Relaxed structures: Fm-3m Pt(110) on P21/m Nb2Se3(10-1)

6 cells of Pt(110) on 2 of Nb2Se3(10-1), with [1-1-1] along [010]; the film is strained by +3.4% and +1.3% in the plane and −2.2% along its normal. The learned potential PET-MAD placed the film on the substrate, for up to three pairs of terminations. DFT then relaxed up to 6 Å on each side of the interface, with the rest of the substrate held and the rest of the film rigid, and the same atoms of each slab alone.

The interface (Nb16Pt54Se24), relaxed in r2SCAN+rVV10:
94
Lattice="6.9056 0 0 0 9.9641 0 0 0 35.84" pbc="T T F"
Se 2.59 6.445 6.864
Se 6.043 6.445 6.864
Se 0.869 9.724 7.002
Se 4.322 9.724 7.002
Se 0.869 3.458 7.363
Se 4.322 3.458 7.363
Nb 2.596 1.621 7.832
Nb 6.049 1.621 7.832
Nb 2.592 8.319 8.576
Nb 6.045 8.319 8.576
Nb 0.862 5.904 8.707
Nb 4.315 5.904 8.707
Nb 0.866 2.658 9.876
Nb 4.319 2.658 9.876
Se 2.592 0.767 10.168
Se 6.045 0.767 10.168
Se 0.866 7.795 10.376
Se 4.319 7.795 10.376
Se 2.595 4.665 10.522
Se 6.047 4.665 10.522
Se 0.864 2.519 12.844
Se 4.314 2.545 12.755
Se 2.563 9.321 12.908
Se 6.01 9.342 12.881
Se 0.863 6.315 13.27
Se 4.319 6.369 13.306
Nb 2.624 4.462 13.556
Nb 6.008 4.483 13.579
Nb 2.75 1.286 14.525
Nb 5.842 1.316 14.543
Nb 0.771 8.657 14.652
Nb 4.306 8.755 14.688
Nb 0.85 5.448 15.731
Nb 4.262 5.509 15.745
Se 6.082 3.535 16.013
Se 2.591 3.605 16.101
Se 0.866 0.659 16.161
Se 2.563 7.468 16.183
Se 6.03 7.517 16.364
Se 4.362 0.653 16.501
Pt 3.168 2.333 18.315
Pt 5.34 4.095 18.288
Pt 0.747 5.655 18.405
Pt 5.329 8.915 18.353
Pt 0.812 0.678 18.504
Pt 3.038 7.251 18.474
Pt 0.774 3.177 19.599
Pt 3.052 4.767 19.627
Pt 5.384 1.481 19.659
Pt 5.373 6.472 19.677
Pt 0.745 8.138 19.68
Pt 3.085 9.768 19.686
Pt 3.063 2.292 21.043
Pt 5.368 3.962 20.988
Pt 0.765 0.657 21.077
Pt 0.775 5.607 21.099
Pt 3.065 7.264 21.076
Pt 5.377 8.938 21.077
Pt 5.353 1.476 22.403
Pt 0.754 3.12 22.385
Pt 3.077 4.766 22.396
Pt 5.366 6.429 22.413
Pt 0.76 8.105 22.415
Pt 3.07 9.763 22.415
Pt 0.76 0.63 23.779
Pt 3.062 2.291 23.779
Pt 5.364 3.951 23.779
Pt 0.76 5.612 23.779
Pt 3.062 7.273 23.779
Pt 5.364 8.933 23.779
Pt 5.366 1.464 25.108
Pt 0.762 3.124 25.108
Pt 3.064 4.785 25.108
Pt 5.366 6.446 25.108
Pt 0.762 8.106 25.108
Pt 3.064 9.767 25.108
Pt 0.765 0.634 26.439
Pt 3.067 2.295 26.439
Pt 5.368 3.955 26.439
Pt 0.765 5.616 26.439
Pt 3.067 7.277 26.439
Pt 5.368 8.938 26.439
Pt 5.372 1.46 27.953
Pt 0.768 3.121 27.953
Pt 3.07 4.781 27.953
Pt 5.372 6.442 27.953
Pt 0.768 8.103 27.953
Pt 3.07 9.763 27.953
Pt 0.769 0.629 29.045
Pt 3.071 2.29 29.045
Pt 5.373 3.951 29.045
Pt 0.769 5.611 29.045
Pt 3.071 7.272 29.045
Pt 5.373 8.933 29.045

The strained slab of Fm-3m Pt(110) alone (Pt54), relaxed in r2SCAN+rVV10:
54
Lattice="6.9056 0 0 0 9.9641 0 0 0 24" pbc="T T F"
Pt 0.906 0.84 6.74
Pt 3.208 2.502 6.74
Pt 5.509 4.161 6.74
Pt 0.905 5.822 6.74
Pt 3.208 7.484 6.74
Pt 5.51 9.143 6.74
Pt 5.48 1.626 7.803
Pt 0.876 3.288 7.803
Pt 3.178 4.949 7.803
Pt 5.48 6.608 7.803
Pt 0.877 8.27 7.803
Pt 3.179 9.931 7.803
Pt 0.744 0.646 9.348
Pt 3.045 2.307 9.348
Pt 5.347 3.967 9.348
Pt 0.743 5.628 9.348
Pt 3.045 7.289 9.348
Pt 5.347 8.949 9.348
Pt 5.327 1.441 10.618
Pt 0.723 3.102 10.618
Pt 3.025 4.762 10.618
Pt 5.327 6.423 10.618
Pt 0.723 8.084 10.618
Pt 3.025 9.744 10.618
Pt 0.739 0.603 12.01
Pt 3.041 2.264 12.01
Pt 5.343 3.925 12.01
Pt 0.739 5.585 12.01
Pt 3.041 7.246 12.01
Pt 5.343 8.907 12.01
Pt 5.345 1.437 13.339
Pt 0.741 3.097 13.339
Pt 3.043 4.758 13.339
Pt 5.345 6.419 13.339
Pt 0.741 8.079 13.339
Pt 3.043 9.74 13.339
Pt 0.744 0.607 14.67
Pt 3.046 2.268 14.67
Pt 5.348 3.929 14.67
Pt 0.744 5.589 14.67
Pt 3.046 7.25 14.67
Pt 5.348 8.911 14.67
Pt 5.351 1.433 16.183
Pt 0.747 3.094 16.183
Pt 3.049 4.755 16.183
Pt 5.351 6.415 16.183
Pt 0.747 8.076 16.183
Pt 3.049 9.737 16.183
Pt 0.748 0.603 17.276
Pt 3.05 2.263 17.276
Pt 5.352 3.924 17.276
Pt 0.748 5.585 17.276
Pt 3.05 7.245 17.276
Pt 5.352 8.906 17.276
